Relaxed surfaces of YB3O6 (Pbcn)

Miller indices refer to the conventional cell with roughly a = 8.3 Å, b = 6.1 Å, c = 7.7 Å. A slab's termination, or an adsorbate's site, needn't be the most stable one. Unless it was free, the lattice is the bulk crystal's, which may come from another functional.

A (100) slab (24 B, 48 O and 8 Y atoms), relaxed in r2SCAN:
80
Lattice="6.0764 0 0 0 7.7446 0 0 0 30.7455" pbc="T T F"
O 0.163 0.005 7.867
O 5.914 3.877 7.867
B 4.568 3.837 8.031
B 1.508 7.709 8.031
O 4.01 2.595 8.177
O 2.067 6.467 8.177
O 2.142 1.151 8.272
O 3.935 5.023 8.272
B 3.065 1.943 9.066
B 3.012 5.815 9.066
Y 0.029 1.93 9.152
Y 6.048 5.802 9.152
O 2.138 2.796 9.822
O 3.938 6.669 9.822
O 3.956 1.256 10.025
O 2.121 5.129 10.025
O 5.66 3.834 10.51
O 0.417 7.706 10.51
B 3.741 0.027 10.645
B 2.335 3.899 10.645
B 0.733 0.045 11.8
B 5.343 3.918 11.8
O 2.664 3.824 11.938
O 3.412 7.697 11.938
O 0.977 1.29 12.385
O 5.1 5.162 12.385
O 5.205 2.816 12.63
O 0.872 6.688 12.63
B 0.063 1.934 13.327
Y 3.084 1.938 13.294
Y 2.992 5.811 13.294
B 6.013 5.807 13.327
O 5.202 1.046 14.006
O 0.874 4.918 14.006
O 0.969 2.58 14.278
O 5.108 6.453 14.278
O 2.667 0.052 14.611
O 3.41 3.924 14.611
B 0.717 3.83 14.85
B 5.359 7.702 14.85
B 3.756 3.83 15.896
B 2.321 7.702 15.896
O 5.705 0.052 16.134
O 0.372 3.924 16.134
O 4.007 2.58 16.468
O 2.07 6.453 16.468
O 2.164 1.046 16.74
O 3.913 4.918 16.74
B 3.101 1.934 17.419
B 2.975 5.807 17.419
Y 0.046 1.938 17.452
Y 6.031 5.811 17.452
O 2.166 2.816 18.116
O 3.91 6.688 18.116
O 4.015 1.29 18.361
O 2.061 5.162 18.361
O 5.702 3.824 18.807
O 0.374 7.697 18.807
B 3.772 0.045 18.945
B 2.305 3.918 18.945
B 0.703 0.027 20.101
B 5.373 3.899 20.101
O 2.621 3.834 20.235
O 3.455 7.706 20.235
O 0.917 1.256 20.72
O 5.159 5.129 20.72
O 5.176 2.796 20.923
O 0.9 6.669 20.923
Y 3.067 1.93 21.593
Y 3.01 5.802 21.593
B 0.027 1.943 21.679
B 6.05 5.815 21.679
O 5.18 1.151 22.474
O 0.896 5.023 22.474
O 0.971 2.595 22.569
O 5.105 6.467 22.569
B 1.53 3.837 22.714
B 4.546 7.709 22.714
O 3.201 0.005 22.878
O 2.876 3.877 22.878

A (112) slab (48 B, 96 O and 16 Y atoms), relaxed in r2SCAN with the first 64 atoms held:
160
Lattice="10.2574 0 0 3.0581 12.4837 0 0 0 28.7218" pbc="T T F"
B 7.111 12.307 11.888
B 5.582 6.008 11.961
O 9.033 6.094 12.036
O 10.166 8.173 11.959
O 10.562 12.399 11.955
O 8.929 1.832 12.21
B 9.864 6.968 12.603
B 8.335 0.67 12.676
O 4.891 2.461 12.707
O 6.582 9.063 12.663
Y 3.089 4.043 12.816
Y 8.218 4.043 12.816
Y 4.556 10.35 12.869
Y 9.685 10.35 12.869
B 1.381 1.24 13.009
O 6.192 5.33 13.021
O 7.883 11.932 12.978
B 2.91 7.425 13.081
O 0.787 0.077 13.475
O 3.741 8.299 13.649
O 2.212 1.994 13.73
O 2.608 6.22 13.726
B 7.192 8.385 13.724
B 5.663 2.086 13.796
O 10.458 6.783 13.842
O 8.637 0.319 13.996
O 6.901 2.526 14.02
O 11.321 4.539 14.021
O 8.431 8.704 14.1
B 6.428 5.952 14.326
B 11.557 5.952 14.326
O 6.42 7.412 14.339
O 2.755 10.821 14.383
B 7.875 12.281 14.395
B 13.004 12.281 14.395
O 11.001 9.528 14.621
O 5.053 1.21 14.7
O 9.472 3.223 14.702
O 7.737 5.429 14.726
B 10.711 3.662 14.926
O 8.973 11.45 14.88
O 3.904 3.755 14.992
B 12.24 9.847 14.998
O 6.566 12.012 14.996
O 5.433 9.933 15.073
O 5.33 5.672 15.247
B 6.264 10.808 15.64
O 10.182 0.419 15.7
B 4.735 4.509 15.713
O 11.549 6.3 15.744
Y 3.027 1.706 15.906
Y 8.156 1.706 15.906
Y 4.618 7.882 15.853
Y 9.747 7.882 15.853
O 1.225 3.288 16.015
B 8.039 5.079 16.046
O 2.592 9.169 16.058
B 9.568 11.264 16.118
O 7.444 3.917 16.512
O 10.399 12.139 16.686
O 8.87 5.833 16.767
B 2.063 5.926 16.833
O 9.266 10.06 16.763
B 3.592 12.225 16.761
O 5.345 0.542 8.321
B 4.081 0.867 8.441
O 3.561 2.167 8.483
O 6.049 12.417 8.51
B 5.321 4.822 8.75
O 9.339 7.405 8.72
O 6.084 3.653 8.83
O 3.921 4.518 8.806
O 5.758 6.056 8.84
O 7.347 10.416 8.846
B 6.17 11.056 8.751
O 4.934 10.484 8.947
O 3.778 8.398 9.08
B 3.85 3.182 9.313
B 10.342 6.858 9.375
O 11.895 11.506 9.529
B 4.597 9.263 9.605
O 10.177 5.464 9.683
Y 6.823 0.021 9.829
Y 0.953 0.108 9.949
O 9.787 1.664 9.91
Y 7.819 6.396 9.857
Y 3.21 6.503 9.941
O 11.419 7.551 9.904
B 7.946 9.898 9.991
B 6.653 3.427 10.076
O 7.482 8.664 10.434
B 12.274 10.727 10.563
O 6.363 2.223 10.698
O 4.053 3.028 10.664
O 7.345 4.37 10.712
B 10.798 4.645 10.665
O 8.863 10.612 10.652
O 5.137 9.119 10.895
O 4.661 0.705 11.008
O 1.836 4.839 10.972
O 11.473 9.752 11.13
B 9.973 2.192 11.176
B 11.413 8.326 11.209
O 3.214 10.984 11.19
B 4.998 2.075 11.284
O 10.019 3.673 11.282
B 6.351 8.493 11.347
O 6.272 7.031 11.392
O 4.343 5.657 11.62
O 5.875 11.842 11.641
O 1.077 1.614 11.69
O 2.351 7.678 11.834
O 6.823 10.555 16.888
O 5.039 4.135 17.032
O 1.773 0.092 17.102
O 3.299 6.39 17.081
O 2.902 11.202 17.329
O 6.355 2.076 17.44
B 1.119 3.674 17.438
B 2.824 9.739 17.375
B 6.401 3.557 17.545
O 5.961 7.248 17.532
B 8.018 9.907 17.513
O 7.959 8.481 17.592
O 4.28 0.91 17.75
O 1.455 5.044 17.714
O 4.038 9.114 17.827
O 9.029 1.379 18.01
O 10.011 3.526 18.024
B 5.575 1.103 18.057
O 2.063 2.72 18.058
O 10.569 7.621 18.07
B 7.158 7.505 18.159
O 11.95 9.568 18.288
B 9.721 2.322 18.646
B 11.486 8.334 18.731
O 6.587 4.085 18.812
Y 5.164 5.641 18.773
O 8.013 10.681 18.818
Y 5.964 11.729 18.781
Y 9.55 5.727 18.893
Y 11.613 11.836 18.865
O 6.196 0.285 19.038
B 4.578 8.97 19.117
O 7.537 6.726 19.193
B 9.09 11.374 19.347
B 2.266 2.567 19.409
O 5.397 9.835 19.642
O 4.241 7.748 19.775
O 2.196 1.231 19.916
O 10.289 2.095 19.891
O 12.085 7.817 19.876
O 3.417 12.176 19.882
B 0.795 0.926 19.972
B 3.004 7.177 19.971
O 10.093 10.828 20.002
O 2.556 3.582 20.239
O 3.125 5.816 20.211
B 2.036 4.882 20.281
O 11.029 5.207 20.401

A (010) slab (24 B, 48 O and 8 Y atoms), relaxed in r2SCAN:
80
Lattice="7.7446 0 0 0 8.2639 0 0 0 26.364" pbc="T T F"
O 5.237 3.031 7.792
O 2.922 3.497 7.822
O 0.95 4.766 7.822
O 6.38 5.233 7.792
B 3.937 2.596 7.908
B 7.68 5.668 7.908
O 3.75 1.225 8.078
O 0.122 7.039 8.078
B 5.808 4.132 8.535
B 1.936 4.132 8.623
Y 5.808 0 8.654
Y 1.936 0 8.799
O 7.692 1.346 8.861
O 3.925 6.918 8.861
B 0.068 2.628 9.291
B 3.804 5.636 9.291
O 6.76 3.495 9.515
O 4.857 4.769 9.515
O 1.343 3.113 9.596
O 2.529 5.151 9.596
O 5.173 0.953 10.67
O 6.444 7.311 10.67
O 2.849 0.649 10.82
O 1.023 7.615 10.82
B 3.922 1.519 10.965
B 7.695 6.745 10.965
O 3.821 2.788 11.325
O 0.052 5.476 11.325
B 5.808 0 11.611
Y 5.808 4.132 11.564
Y 1.936 4.132 11.661
B 1.936 0 11.779
O 7.695 2.815 12.053
O 3.922 5.449 12.053
B 0.048 1.532 12.389
B 3.824 6.732 12.389
O 6.707 0.674 12.521
O 4.91 7.59 12.521
O 1.304 0.966 12.653
O 2.568 7.297 12.653
O 5.177 3.166 13.711
O 6.44 5.098 13.711
O 2.835 3.458 13.843
O 1.037 4.806 13.843
B 3.92 2.6 13.975
B 7.697 5.664 13.975
O 3.823 1.317 14.311
O 0.05 6.947 14.311
B 5.808 4.132 14.585
Y 5.808 0 14.703
Y 1.936 0 14.8
B 1.936 4.132 14.753
O 7.693 1.344 15.039
O 3.924 6.92 15.039
B 0.049 2.613 15.399
B 3.823 5.651 15.399
O 6.722 3.483 15.544
O 4.895 4.781 15.544
O 1.301 3.179 15.694
O 2.572 5.085 15.694
O 2.888 0.637 16.849
O 5.216 1.019 16.768
O 6.401 7.245 16.768
O 0.985 7.627 16.849
B 3.941 1.504 17.073
B 7.676 6.76 17.073
O 3.82 2.786 17.503
O 0.053 5.478 17.503
Y 5.808 4.132 17.565
B 5.808 0 17.741
Y 1.936 4.132 17.71
B 1.936 0 17.829
O 7.623 2.907 18.286
O 3.994 5.357 18.286
O 6.794 0.634 18.542
B 0.065 1.536 18.456
B 3.808 6.728 18.456
O 4.822 7.629 18.542
O 1.365 1.101 18.572
O 2.507 7.163 18.572

A (101) slab (24 B, 48 O and 8 Y atoms), relaxed in r2SCAN:
80
Lattice="6.0764 0 0 0 11.3257 0 0 0 26.018" pbc="T T F"
O 1.749 6.74 7.607
O 4.773 1.135 7.677
O 0.853 0.006 8.259
O 3.901 5.661 8.28
B 5.836 0.99 8.531
B 2.82 6.675 8.462
O 3.798 7.912 8.481
O 2.631 10.011 8.646
O 0.725 2.216 8.687
O 5.672 4.348 8.707
B 4.252 4.427 8.741
Y 6.06 6.882 8.742
B 1.215 10.095 8.708
Y 3.008 1.206 8.807
B 3.454 9.022 9.162
O 0.449 9.126 9.249
B 0.437 3.398 9.257
O 3.48 3.464 9.279
O 5.23 0.657 9.91
O 2.203 6.527 9.863
O 0.976 3.712 10.496
O 3.907 9.207 10.455
O 5.644 7.002 11.004
O 2.63 1.37 11.09
B 5.393 1.125 11.193
B 2.327 6.82 11.191
O 5.163 2.485 11.446
O 2.071 10.418 11.475
B 0.023 3.594 11.611
Y 3.047 3.627 11.619
O 5.186 4.738 11.65
O 2.044 8.133 11.63
B 2.966 9.258 11.587
Y 6.016 9.317 11.567
B 2.322 0.382 11.939
B 5.366 6.086 11.937
O 2.637 5.883 12.11
O 5.692 0.271 12.186
O 3.891 9.276 12.713
O 0.904 3.398 12.754
O 2.186 0.582 13.305
O 5.172 6.459 13.264
O 0.384 9.587 13.832
O 3.439 3.975 13.908
B 0.711 3.772 14.081
B 3.754 9.476 14.079
B 3.111 0.599 14.431
O 4.032 1.725 14.388
O 0.89 5.12 14.368
Y 3.029 6.231 14.398
B 6.054 6.263 14.407
Y 0.06 0.541 14.451
O 4.005 10.766 14.543
O 0.913 7.373 14.572
B 3.749 3.038 14.827
B 0.684 8.733 14.825
O 3.447 8.488 14.928
O 0.433 2.856 15.014
O 5.1 6.145 15.522
O 2.17 0.651 15.563
O 0.847 9.201 16.108
O 3.873 3.33 16.155
O 2.597 6.394 16.739
O 5.627 0.732 16.769
B 5.64 6.459 16.761
B 2.622 0.836 16.856
Y 3.069 8.652 17.211
Y 0.017 2.976 17.276
B 1.824 5.431 17.277
O 0.405 5.51 17.31
O 5.351 7.642 17.331
B 4.862 11.088 17.31
O 3.445 11.173 17.372
O 2.278 1.946 17.537
B 0.24 8.868 17.487
B 3.256 3.183 17.556
O 2.175 4.197 17.738
O 5.223 9.852 17.759
O 1.303 8.723 18.341
O 4.327 3.118 18.411

A (112) slab (48 B, 96 O and 16 Y atoms), relaxed in r2SCAN with the first 54 atoms held:
160
Lattice="10.2574 0 0 3.0581 12.4837 0 0 0 27.5174" pbc="T T F"
O 5.33 5.672 11.608
B 6.264 10.808 12.001
O 10.182 0.419 12.061
B 4.735 4.509 12.073
O 11.549 6.3 12.105
Y 4.618 7.882 12.214
Y 9.747 7.882 12.214
Y 3.027 1.706 12.266
Y 8.156 1.706 12.266
O 1.225 3.288 12.375
B 8.039 5.079 12.407
O 2.592 9.169 12.419
B 9.568 11.264 12.479
O 7.444 3.917 12.873
O 10.399 12.139 13.047
O 8.87 5.833 13.127
O 9.266 10.06 13.124
B 3.592 12.225 13.122
B 2.063 5.926 13.194
O 6.859 10.623 13.24
O 5.037 4.159 13.393
O 3.302 6.366 13.418
O 7.721 8.378 13.419
O 1.773 0.06 13.498
B 2.828 9.791 13.724
B 7.957 9.791 13.724
O 2.82 11.251 13.737
O 6.354 2.177 13.78
B 1.217 3.637 13.793
B 6.346 3.637 13.793
O 4.344 0.884 14.019
O 1.453 5.05 14.098
O 5.873 7.062 14.1
O 4.137 9.269 14.124
O 2.316 2.805 14.278
B 7.111 7.502 14.323
B 5.582 1.203 14.395
O 10.166 3.368 14.393
O 10.562 7.595 14.39
O 9.033 1.289 14.47
O 11.987 9.511 14.645
B 9.864 2.164 15.038
O 6.582 4.259 15.098
B 11.393 8.349 15.11
O 7.949 10.14 15.142
Y 4.556 5.546 15.303
Y 9.685 5.546 15.303
Y 6.147 11.722 15.251
Y 11.276 11.722 15.251
O 7.883 7.127 15.412
B 4.44 8.919 15.444
O 6.192 0.525 15.456
B 2.91 2.62 15.516
O 3.845 7.756 15.91
O 0.927 1.269 8.105
B 10.225 2.267 8.12
O 10.561 3.555 8.174
O 4.185 4.995 8.242
O 2.331 7.432 8.209
O 10.352 8.27 8.245
B 11.75 8.533 8.22
O 5.678 11.25 8.233
O 8.858 1.928 8.274
O 12.167 9.79 8.373
O 9.091 6.162 8.486
O 10.556 12.371 8.45
B 5.21 4.42 8.848
B 6.721 10.697 8.821
B 8.358 0.746 8.937
B 9.933 7.059 8.924
O 5.054 3.016 9.047
O 6.554 9.299 9.094
Y 2.598 3.866 9.171
Y 8.553 4.191 9.313
Y 4.137 10.13 9.272
Y 9.97 10.429 9.313
O 7.847 11.391 9.271
B 1.418 0.977 9.366
O 6.319 5.09 9.365
B 2.95 7.169 9.419
O 3.976 12.309 9.945
B 5.707 2.181 9.984
B 7.2 8.42 9.995
O 2.14 1.855 10.093
O 2.55 5.995 10.057
O 3.703 8.062 10.08
O 8.869 0.583 10.244
O 10.573 6.953 10.184
O 6.946 2.461 10.398
O 8.452 8.661 10.399
O 4.926 1.137 10.489
O 11.033 4.622 10.465
O 6.383 7.374 10.454
B 6.424 5.919 10.606
B 7.882 12.173 10.576
B 11.506 5.99 10.705
O 12.798 10.864 10.804
B 13.028 12.307 10.76
O 7.759 5.498 11.108
O 10.917 9.514 11.119
O 9.411 3.191 11.183
O 9.064 11.528 11.208
O 6.646 11.981 11.336
O 3.854 3.747 11.396
B 10.621 3.685 11.391
B 12.149 9.863 11.459
O 5.351 9.968 11.483
O 3.824 3.46 16.034
B 7.283 3.564 16.059
O 5.321 9.681 16.122
B 8.811 9.743 16.126
O 2.529 1.447 16.181
O 10.368 1.9 16.31
O 10.021 10.237 16.334
O 8.515 3.914 16.399
O 11.673 7.93 16.41
O 6.634 2.564 16.714
B 6.404 1.12 16.757
B 7.926 7.438 16.812
B 1.292 1.255 16.941
B 2.751 7.509 16.911
O 4.248 12.291 17.029
O 10.98 4.766 17.118
O 2.791 6.054 17.063
O 8.399 8.806 17.052
O 12.486 10.967 17.119
O 7.504 0.361 17.274
O 8.859 6.475 17.334
O 5.471 5.366 17.438
O 7.034 11.573 17.424
B 1.974 5.008 17.522
O 6.624 7.433 17.461
B 3.467 11.247 17.533
O 5.198 1.118 17.573
B 6.224 6.259 18.099
O 1.327 2.037 18.246
Y 9.461 2.999 18.205
Y 5.037 3.298 18.245
O 2.855 8.337 18.152
Y 10.879 9.237 18.204
B 7.757 12.451 18.151
Y 6.576 9.562 18.346
O 2.62 4.128 18.423
O 4.121 10.412 18.47
B 8.016 0.199 18.58
B 9.499 6.369 18.593
B 2.453 2.731 18.697
B 3.964 9.008 18.669
O 10.341 7.266 19.031
O 8.876 1.057 19.067
O 7.265 3.637 19.145
O 10.574 11.5 19.243
O 3.496 2.178 19.285
B 7.682 4.895 19.298
O 9.08 5.157 19.272
O 6.843 5.996 19.308
O 4.989 8.433 19.276
O 8.871 9.873 19.343
B 9.207 11.161 19.398
O 8.247 12.159 19.413

A (121) slab (48 B, 96 O and 16 Y atoms), relaxed in r2SCAN with the first 76 atoms held:
160
Lattice="11.3257 0 0 -0.7339 12.8318 0 0 0 25.3214" pbc="T T F"
O 7.235 0.01 10.606
B 4.339 4.478 10.593
Y 9.635 10.902 10.608
Y 10.002 4.535 10.7
O 1 5.167 10.722
O 7.25 6.474 10.705
B 3.972 10.959 10.715
O 0.563 11.517 10.757
O 0.188 8.144 11.043
O 2.797 1.781 11.14
B 6.807 5.205 11.092
B 6.377 11.562 11.124
B 4.159 2.039 11.171
O 7.678 4.206 11.239
O 2.459 7.809 11.223
B 3.729 8.396 11.202
O 7.381 10.688 11.203
O 0.585 1.444 11.32
O 5.445 5.088 11.325
O 9.678 2.327 11.407
O 9.241 8.677 11.442
B 1.567 10.969 11.443
O 2.836 11.556 11.422
B 1.871 4.494 11.475
O 3.233 4.752 11.506
B 10.245 7.803 11.521
B 10.549 1.328 11.553
O 5.107 11.22 11.602
O 10.105 0.059 11.94
O 5.03 1.366 11.923
Y 7.354 1.997 11.946
O 4.733 7.848 11.888
B 1.324 8.405 11.931
O 10.121 6.523 12.04
Y 6.987 8.463 12.038
B 1.691 2.055 12.053
O 1.443 9.831 12.225
O 1.427 3.471 12.319
O 9.898 10.917 13.002
O 9.883 4.557 13.097
Y 4.339 5.925 13.284
O 1.205 7.864 13.282
B 9.635 12.333 13.269
O 7.03 0.19 13.398
O 1.955 1.496 13.381
B 10.002 5.982 13.391
O 6.593 6.54 13.433
Y 3.972 12.39 13.376
O 6.218 3.167 13.719
B 1.511 0.228 13.768
B 1.081 6.584 13.8
O 8.093 9.635 13.816
B 9.455 9.894 13.847
O 8.489 2.831 13.899
B 9.759 3.418 13.878
O 2.085 5.71 13.879
O 1.648 12.06 13.915
O 0.149 0.111 14.001
O 5.881 9.299 13.996
O 3.945 3.7 14.118
B 7.597 5.992 14.119
O 8.866 6.579 14.098
O 3.648 10.182 14.083
B 4.949 2.826 14.197
B 4.519 9.183 14.229
B 7.167 12.348 14.151
O 8.529 12.607 14.182
O -0.188 6.243 14.278
O 10.763 2.87 14.564
B 7.354 3.428 14.607
O 4.075 7.914 14.616
O 10.326 9.22 14.599
Y 1.324 9.852 14.622
O 4.825 1.546 14.715
Y 1.691 3.486 14.714
B 6.987 9.909 14.729
O 9.925 1.666 7.747
O 10.01 8.014 7.756
O 6.003 9.661 7.834
O 6.419 3.334 7.929
O 1.461 4.976 7.96
O 1.411 11.348 8.135
Y 4.301 2.961 8.166
B 9.68 9.263 8.173
Y 3.833 9.479 8.216
O 1.977 2.638 8.303
B 9.946 2.907 8.29
B 1.136 3.729 8.298
O 1.529 8.98 8.264
B 0.817 10.155 8.29
O 6.245 0.32 8.387
O 8.088 6.812 8.438
O 8.417 9.753 8.436
B 9.803 0.493 8.519
O 8.791 3.636 8.517
B 9.417 6.954 8.5
B 7.509 2.988 8.601
O 3.582 7.279 8.626
B 7.048 9.312 8.578
O 10.704 10.125 8.551
O 3.965 0.808 8.697
O 5.831 6.478 8.736
O 7.855 12.744 8.664
O 11.088 3.505 8.778
B 4.294 12.794 8.83
B 4.521 6.322 8.873
O 10.146 12.801 9.14
B 7.412 0.509 9.221
O 4.079 5.014 9.247
O 10.288 6.242 9.245
Y 1.25 6.821 9.168
Y 1.736 0.425 9.325
B 7.003 7.02 9.346
O 4.118 11.498 9.354
O 7.536 1.959 9.536
O 6.854 8.468 9.679
O 4.611 3.059 10.338
O 3.829 9.537 10.417
O 7.497 4.85 14.904
O 6.715 11.328 14.983
O 4.472 5.919 15.643
O 3.789 12.428 15.785
Y 10.323 1.13 15.996
O 7.208 2.889 15.968
B 4.323 7.367 15.976
B 4.648 1.046 16.1
O 1.037 8.145 16.077
O 7.247 9.373 16.074
O 1.18 1.586 16.181
Y 10.076 7.566 16.153
B 6.805 8.065 16.448
B 7.031 1.594 16.491
O 0.237 10.882 16.543
O 8.094 0.748 16.625
O 5.494 7.91 16.586
O 3.471 1.643 16.657
B 4.278 5.075 16.744
O 7.743 7.108 16.696
B 3.817 11.4 16.72
B 2.256 1.063 16.802
O 0.621 4.262 16.77
B 1.909 7.433 16.821
O 2.534 10.751 16.804
O 5.814 1.236 16.935
O 2.909 4.635 16.886
O 3.238 7.575 16.883
B 10.508 4.232 17.032
B 10.189 10.659 17.023
B 1.38 11.481 17.032
O 9.349 11.75 17.018
Y 7.493 4.908 17.105
B 1.646 5.124 17.149
O 9.797 5.407 17.057
O 9.914 3.04 17.187
Y 7.024 11.426 17.156
O 9.865 9.411 17.361
O 4.907 11.053 17.392
O 5.323 4.726 17.488
O 1.316 6.374 17.565
O 1.401 12.721 17.574

A (011) slab (36 B, 72 O and 12 Y atoms), relaxed in r2SCAN:
120
Lattice="8.2639 0 0 0 9.8439 0 0 0 29.7115" pbc="T T F"
O 6.99 0.48 7.969
O 2.858 5.402 7.966
O 1.42 3.387 8.099
O 5.553 8.308 8.101
B 2.5 4.151 8.299
B 6.632 9.073 8.302
O 3.445 1.136 8.739
O 7.581 6.057 8.745
Y 8.23 2.006 8.941
Y 4.096 6.928 8.942
B 4.029 2.243 9.246
O 3.563 3.507 9.169
B 8.161 7.167 9.25
O 7.693 8.43 9.174
B 2.689 0.257 9.482
B 6.821 5.179 9.484
O 1.409 0.492 9.791
O 5.54 5.416 9.79
O 7.437 4.023 9.946
O 3.309 8.948 9.945
O 5.198 2.182 10.019
O 1.069 7.109 10.02
O 7.054 0.896 10.741
B 5.744 1.083 10.728
O 2.92 5.814 10.737
B 1.611 6.006 10.727
O 0.779 2.885 11.072
O 4.901 7.802 11.081
B 8.211 4.043 11.202
B 4.077 8.967 11.204
Y 4.37 4.143 11.356
Y 0.24 9.066 11.36
O 4.835 0.339 11.461
O 0.699 5.264 11.457
B 1.623 2.184 11.893
B 5.754 7.105 11.895
O 2.926 2.445 12.016
O 7.056 7.372 12.015
O 3.131 8.978 12.348
O 7.273 4.049 12.351
O 1.086 1.094 12.583
O 5.225 6.008 12.585
O 5.458 2.658 12.891
O 1.328 7.575 12.892
B 6.75 2.951 13.039
B 2.619 7.875 13.037
O 3.45 4.845 13.439
O 7.596 9.759 13.452
Y 3.996 1.021 13.626
Y 8.128 5.941 13.623
B 0.138 1.099 13.714
B 4.269 6.018 13.71
O 7.607 2.286 13.894
O 3.486 7.214 13.884
B 2.62 4.069 14.23
B 6.752 8.988 14.233
O 1.332 4.329 14.463
O 5.466 9.257 14.462
O 3.216 2.928 14.764
O 7.334 7.838 14.765
O 0.93 1.072 14.946
O 5.048 5.983 14.948
O 6.932 4.581 15.249
O 2.798 9.497 15.249
B 5.644 4.841 15.482
B 1.512 9.766 15.479
O 4.778 1.696 15.827
O 0.657 6.625 15.818
B 3.995 2.892 16.002
B 8.126 7.811 15.997
Y 0.136 2.97 16.089
Y 4.268 7.889 16.085
O 4.813 4.065 16.273
O 0.668 8.995 16.26
B 5.645 1.035 16.675
B 1.514 5.96 16.672
O 6.936 1.335 16.819
O 2.806 6.253 16.82
O 3.038 2.902 17.126
O 7.178 7.817 17.128
O 0.991 4.862 17.36
O 5.133 9.776 17.363
O 1.207 1.539 17.697
O 5.338 6.465 17.696
B 2.509 1.806 17.816
B 6.641 6.726 17.819
O 7.565 3.647 18.255
O 3.429 8.572 18.251
Y 3.894 4.768 18.356
Y 8.024 9.688 18.352
B 0.053 4.868 18.51
B 4.186 9.788 18.508
O 3.363 1.109 18.631
O 7.485 6.026 18.64
B 6.653 2.905 18.985
O 5.344 3.097 18.975
B 2.52 7.828 18.983
O 1.21 8.015 18.971
O 7.195 1.801 19.691
O 3.066 6.728 19.693
O 0.827 4.887 19.765
O 4.954 9.807 19.767
O 2.723 3.495 19.921
O 6.855 8.418 19.921
B 1.443 3.732 20.228
B 5.575 8.654 20.23
O 0.571 0.48 20.538
B 0.103 1.744 20.462
O 4.701 5.403 20.542
B 4.235 6.667 20.465
Y 4.168 1.983 20.769
Y 0.034 6.905 20.77
O 0.683 2.853 20.966
O 4.819 7.774 20.972
B 5.764 4.759 21.413
B 1.632 9.681 21.41
O 2.711 0.603 21.611
O 6.843 5.524 21.613
O 5.406 3.508 21.745
O 1.274 8.431 21.743
